Relaxed crystal structures

Fe2(SeO4)3 (P21/c), relaxed in r2SCAN+U:
{"group": "P2_1/c", "cell": {"a": 8.577, "b": 8.939, "c": 14.604, "beta": 124.66}, "sites": [["Fe", "4e", 0.1308, 0.0322, 0.3828], ["Fe", "4e", 0.3675, 0.0322, 0.1155], ["Se", "4e", 0.0323, 0.6186, 0.6434], ["Se", "4e", 0.2554, 0.1242, 0.6522], ["Se", "4e", 0.4561, 0.7471, 0.9933], ["O", "4e", 0.0367, 0.7143, 0.1907], ["O", "4e", 0.1143, 0.0795, 0.6897], ["O", "4e", 0.1178, 0.0034, 0.2443], ["O", "4e", 0.1467, 0.0962, 0.5183], ["O", "4e", 0.1644, 0.6113, 0.5946], ["O", "4e", 0.1901, 0.0762, 0.9536], ["O", "4e", 0.2499, 0.6701, 0.9459], ["O", "4e", 0.2969, 0.1957, 0.1769], ["O", "4e", 0.3771, 0.1227, 0.4352], ["O", "4e", 0.45, 0.023, 0.7211], ["O", "4e", 0.4574, 0.6878, 0.3882], ["O", "4e", 0.4947, 0.6217, 0.5827]]}
